Relaxed structures: amorphous Al68Zr32 oxide

A learned potential made each cell by melting and quenching, and DFT then relaxed it at 0 K.

A cell of the glass, with its volume free (Al26O63Zr12), relaxed in r2SCAN+rVV10:
101
Lattice="10.519 0 0 0 10.519 0 0 0 10.519" pbc="T T T"
O 5.34 10.248 0.021
O 3.642 1.819 0.435
O 10.088 5.185 0.401
Al 1.963 2.241 0.503
O 6.119 2.196 0.503
Al 6.099 3.976 0.541
O 9.779 2.78 0.735
Al 0.577 6.804 0.651
O 1.396 8.459 0.703
O 0.949 0.856 0.883
Al 8.445 5.932 0.947
O 8.207 0.475 1.044
O 9.466 7.425 0.993
O 7.062 6.999 1.254
Al 9.781 1.152 1.533
Zr 8.142 8.878 1.505
O 5.289 4.966 1.734
Al 1.331 9.87 1.736
O 3.255 10.039 1.744
Zr 4.893 0.651 1.812
Zr 5.177 6.931 1.755
O 1.826 3.23 1.958
O 1.214 5.879 2.054
Zr 10.388 4.128 2.311
O 6.038 9.121 2.29
O 10.014 9.888 2.295
O 8.58 5.142 2.607
O 3.386 7.511 2.888
O 9.823 2.164 3.047
O 4.286 2.085 3.325
Al 3.263 9.185 3.326
Al 2.002 6.499 3.471
O 1.612 9.669 3.548
O 8.389 8.146 3.607
Zr 2.772 3.363 3.678
O 5.85 6.8 3.748
O 7.541 0.131 4.049
O 4.517 10.142 4.056
O 0.789 4.204 4.201
O 3.185 5.315 4.198
Zr 10.249 8.988 4.275
Zr 7.522 5.58 4.374
O 0.768 7.334 4.359
Zr 6.523 8.875 4.378
O 7.465 3.466 4.533
Zr 8.595 1.692 4.556
O 2.328 1.787 4.939
Al 4.592 6.161 4.882
Al 3.966 0.994 5.075
O 10.224 0.467 5.38
O 5.628 4.883 5.429
O 9.16 5.514 5.525
O 4.074 7.611 5.611
O 7.177 7.318 5.812
O 5.256 1.876 5.921
Al 6.299 3.326 5.929
Al 0.197 4.504 5.877
Al 0.888 1.876 6.021
O 9.825 2.88 6.091
O 5.951 9.6 6.186
O 9.679 8.565 6.29
O 7.699 1.628 6.428
O 3.448 10.457 6.561
O 1.559 3.531 6.69
Al 9.553 6.842 6.667
Al 6.306 0.653 6.918
O 0.594 5.977 6.857
Al 3.831 8.745 6.865
O 7.124 3.837 7.432
O 1.064 0.952 7.527
Al 8.611 2.78 7.527
Zr 9.748 10.337 7.526
Zr 6.892 8.048 7.693
O 2.359 8.114 7.706
O 7.678 10.001 7.822
Al 1.834 6.48 7.932
Al 2.695 0.587 8.027
O 8.505 6.707 8.078
Al 2.402 3.604 8.201
O 3.116 5.28 8.219
O 4.968 8.626 8.237
O 3.412 2.177 8.362
O 9.308 4.161 8.443
O 6.092 6.199 8.434
O 5.86 1.299 8.515
Al 7.644 5.17 8.543
O 8.948 1.476 8.728
O 10.513 9.357 8.931
Al 4.58 5.761 9.178
Al 1.499 8.635 9.406
O 2.837 9.917 9.359
O 1.159 6.81 9.488
Al 4.769 2.241 9.603
O 1.388 3.316 9.659
O 4.903 4.079 9.716
Zr 7.305 0.402 9.756
Al 4.342 9.012 9.824
Al 10.169 3.758 9.873
O 7.522 8.949 10.044
O 4.281 7.217 10.344
O 7.511 4.808 10.357

A cell of the glass, with its volume free (Al26O63Zr12), relaxed in r2SCAN+rVV10:
101
Lattice="10.334 0 0 0 10.334 0 0 0 10.334" pbc="T T T"
O 3.779 7.751 0.003
O 6.629 6.691 0.136
Zr 0.855 6.145 0.185
O 4.786 4.48 0.281
O 9.215 6.907 0.278
O 9.16 1.791 0.377
O 6.376 1.717 0.51
Al 6.448 10.272 0.812
Zr 4.79 6.478 1.115
O 7.927 9.377 1.212
O 1.315 7.876 1.258
Al 9.236 0.297 1.414
O 2.871 2.271 1.376
Al 1.492 3.622 1.352
O 10.259 4.785 1.456
Al 7.853 7.428 1.532
Zr 4.946 2.787 1.584
O 2.389 5.181 1.554
Zr 8.745 3.247 1.806
O 5.054 10.298 1.823
O 0.491 2.505 2.276
O 7.85 5.57 2.294
O 6.146 7.632 2.362
O 0.24 10.192 2.501
Al 0.402 8.469 2.599
O 8.312 1.295 2.712
O 6.766 3.237 2.685
O 4.835 4.893 2.692
O 9.312 7.476 2.737
O 3.697 7.264 2.903
Zr 1.736 1.213 3.23
Al 6.518 4.92 3.22
Al 9.499 5.656 3.157
Zr 4.826 9.012 3.288
O 2.756 9.81 3.338
O 4.74 2.027 3.525
O 9.149 3.906 3.733
Zr 2.94 5.588 3.696
O 0.911 5.3 3.893
Zr 6.89 1.611 4.17
O 2.389 3.003 4.214
O 0.929 8.116 4.187
O 6.484 9.971 4.224
O 0.373 1.528 4.876
O 6.657 5.031 4.918
O 9.038 6.2 4.905
Al 2.403 8.779 4.879
Al 4.072 2.803 5.014
Zr 0.421 3.59 4.981
O 4.03 4.638 5.203
Al 9.942 7.611 5.175
O 8.933 9.033 5.321
O 4.076 9.185 5.27
O 2.659 6.897 5.419
Al 7.165 8.988 5.521
O 6.059 7.583 5.601
Al 9.923 0.193 5.818
O 8.276 1.16 5.784
O 5.839 2.555 5.765
Al 8.084 5.186 5.893
O 1.583 9.95 5.96
O 8.97 3.76 6.245
Zr 5.336 5.74 6.388
O 3.612 1.85 6.523
Al 4.82 8.648 6.747
O 0.273 7.312 6.768
O 1.262 4.351 6.851
Al 8.171 2.399 7.016
O 6.398 9.541 7.036
Al 2.593 0.506 7.134
Zr 2.041 6.367 7.296
O 7.242 5.596 7.389
O 4.183 7.09 7.446
Al 5.082 2.538 7.489
O 9.931 10.009 7.535
O 4.709 4.311 7.719
O 3.765 9.669 7.877
O 6.782 2.518 8.11
Al 10.007 8.338 8.09
O 9.563 2.424 8.207
O 1.536 1.148 8.434
Al 0.472 3.726 8.39
O 8.321 7.984 8.406
Al 7.269 9.396 8.548
Al 9.96 0.803 8.941
O 10.103 5.277 8.888
O 8.074 0.52 9.02
O 1.187 7.868 8.984
O 2.499 5.436 9.078
O 3.988 2.398 9.152
Al 3.799 4.224 9.206
Zr 8.038 5.806 9.34
Al 4.142 9.272 9.576
Al 7.646 2.206 9.658
O 5.88 9.479 9.669
Al 2.513 1.678 9.874
O 1.403 3.223 9.897
O 7.898 3.937 10.222
Al 1.518 9.063 10.317
O 0.034 9.99 10.258
O 2.831 10.247 10.315

A cell of the glass, with its volume free (Al24O60Zr12), relaxed in r2SCAN+rVV10:
96
Lattice="10.3431 0 0 0 10.3431 0 0 0 10.3431" pbc="T T T"
O 10.115 3.185 0.251
O 5.774 1.154 0.356
Zr 6.637 7.089 0.42
O 3.38 9.888 0.424
O 8.213 5.726 0.523
Al 1.26 4.103 0.712
Al 4.076 5.626 0.806
O 8.61 8.505 0.809
Al 9.539 6.925 1.078
O 6.039 9.038 1.06
O 4.686 3.92 1.184
O 2.075 2.616 1.367
Al 5.865 2.587 1.386
Zr 8.663 3.979 1.412
O 0.293 5.435 1.438
O 4.996 6.749 1.817
O 2.66 5.041 1.867
Al 2.795 9.543 2.059
O 7.398 2.634 2.318
Al 3.435 3.316 2.339
O 7.613 7.156 2.351
O 2.644 7.812 2.373
Al 1.497 6.385 2.549
Zr 7.452 9.222 2.49
O 0.079 7.623 2.563
O 1.443 0.131 2.736
O 9.019 0.127 2.731
Al 1.23 1.894 2.774
O 4.748 2.111 2.795
O 10.074 2.797 2.934
Al 4.443 7.821 3.191
O 4.135 9.728 3.226
O 8.672 4.918 3.306
Al 4.966 0.801 3.943
Zr 8.502 1.808 3.929
O 2.452 2.676 3.855
Zr 0.063 9.216 3.886
O 6.683 0.273 4.049
O 6.069 8.144 3.977
O 1.208 5.494 4.155
Zr 7.606 6.515 4.282
Al 9.965 4.725 4.504
O 8.479 8.66 4.456
O 3.703 7.109 4.601
O 6.21 5.407 4.903
O 10.094 0.714 4.994
O 7.315 2.522 5.344
O 1.22 8.233 5.297
Al 6.867 9.096 5.253
Al 3.3 2.907 5.376
O 3.795 4.544 5.498
O 9.21 6.02 5.53
O 4.452 1.54 5.586
O 9.768 3.318 5.57
Zr 2.436 6.266 5.654
Al 5.194 5.315 6.289
O 7.213 7.675 6.442
Zr 0.49 1.75 6.573
O 5.992 9.823 6.588
O 2.1 3.043 6.664
O 1.535 0.067 7.031
Zr 7.981 3.366 7.01
Al 1.122 8.634 7.021
Al 5.328 1.029 7.126
O 4.075 6.408 7.186
O 1.064 6.592 7.375
O 6.32 4.61 7.462
Zr 9.033 6.694 7.472
O 9.781 8.746 7.575
O 6.577 2.033 7.914
O 9.394 1.959 7.926
Al 6.568 8.626 7.89
O 8.997 4.839 7.994
O 2.488 8.47 8.236
Al 2.495 3.399 8.398
O 4.346 0.487 8.508
O 4.165 3.448 8.629
Al 3.855 7.343 8.637
O 1.531 1.999 8.867
O 7.692 7.561 8.883
O 7.107 10.015 8.927
Zr 2.401 0.084 8.984
Al 5.7 4.127 9.08
O 5.202 8.348 9.066
Al 1.377 6.37 9.159
O 1.617 4.598 9.358
Zr 9.07 9.363 9.449
Al 7.106 1.457 9.537
Al 10.186 1.722 9.623
O 5.402 5.722 9.83
O 10.33 7.22 9.786
O 0.518 10.329 9.835
O 2.98 6.597 9.968
Al 5.121 9.944 10.115
O 8.664 1.015 10.21
O 6.937 3.295 10.177

A cell of the glass, with its volume free (Al26O63Zr12), relaxed in r2SCAN+rVV10:
101
Lattice="10.537 0 0 0 10.537 0 0 0 10.537" pbc="T T T"
O 6.566 1.493 0.054
O 1.137 2.69 0.078
Al 10.488 6.462 0.253
Al 4.18 8.895 0.3
Zr 2.465 0.775 0.447
O 0.6 10.463 0.541
Al 10.149 3.382 0.586
O 6.836 7.053 0.588
O 8.909 0.859 0.889
O 4.165 0.031 1.201
O 0.151 4.947 1.15
Al 7.663 2.191 1.257
Zr 5.955 5.342 1.276
O 3.873 5.374 1.299
O 10.229 7.663 1.465
O 6.637 9.784 1.494
O 4.528 7.984 1.8
O 6.876 3.68 1.921
Al 6.343 8.139 1.943
Zr 10.328 0.729 2.317
O 10.008 2.821 2.308
Al 5.502 0.389 2.405
O 1.818 1.265 2.406
O 1.827 6.077 2.836
O 7.072 1.408 2.88
O 2.14 8.786 2.907
O 4.642 1.936 3.043
Zr 0.676 4.413 3.146
Al 3.476 5.331 3.054
O 6.605 6.887 3.087
Zr 0.524 7.742 3.164
Al 5.936 3.137 3.346
O 2.632 3.798 3.396
Al 3.753 8.433 3.441
O 9.952 9.571 3.42
O 5.189 4.763 3.506
O 5.109 9.645 3.64
Zr 2.799 1.796 4.127
O 10.22 5.881 4.152
O 3.939 6.661 4.286
O 9.493 1.293 4.484
Al 7.719 1.488 4.575
Al 5.823 6.364 4.557
O 6.991 3.106 4.773
O 1.486 0.351 4.925
Al 10.364 10.276 4.984
O 1.234 3.003 5.215
O 3.414 8.714 5.303
O 6.921 0.164 5.435
O 4.112 0.868 5.421
Al 5.316 9.763 5.418
O 7.141 5.718 5.603
O 0.568 8.666 5.687
O 5.967 7.93 5.758
Al 10.344 5.671 5.894
Al 3.111 6.95 6.042
Al 7.721 4.071 6.076
O 9.522 4.11 6.144
O 1.68 5.702 6.078
Al 2.133 9.619 6.142
Al 2.106 3.992 6.422
Al 7.529 7.213 6.593
O 9.793 0.041 6.677
O 8.165 2.028 6.73
Zr 10.274 2.173 6.721
O 3.674 3.322 6.742
O 9.399 6.824 6.745
Al 7.923 0.082 6.913
O 8.184 8.856 6.916
O 4.388 6.126 7.037
Al 9.929 8.512 7.055
O 5.052 9.925 7.226
O 2.208 0.295 7.409
Zr 4.008 1.189 7.461
O 2.633 8.066 7.476
O 7.095 4.207 7.715
O 1.132 3.401 7.772
Zr 5.006 8.048 8.049
Zr 5.045 4.394 8.122
O 5.533 2.352 8.237
O 6.81 7.11 8.269
O 7.624 0.384 8.642
O 0.199 8.86 8.614
O 9.833 1.727 8.703
Zr 7.508 2.487 8.859
Al 1.826 8.254 9.056
Al 2.073 3.179 9.237
O 3.126 4.578 9.235
O 3.146 1.79 9.351
Zr 9.719 10.44 9.635
O 9.231 6.33 9.655
O 4.062 7.287 9.74
Al 7.862 7.336 9.724
O 5.483 9.294 9.681
O 5.762 4.661 9.976
O 1.552 6.769 10.047
O 8.268 9.052 10.025
O 2.678 9.438 10.038
Al 3.113 5.938 10.336
Al 6.852 10.25 10.264
O 8.528 3.259 10.509
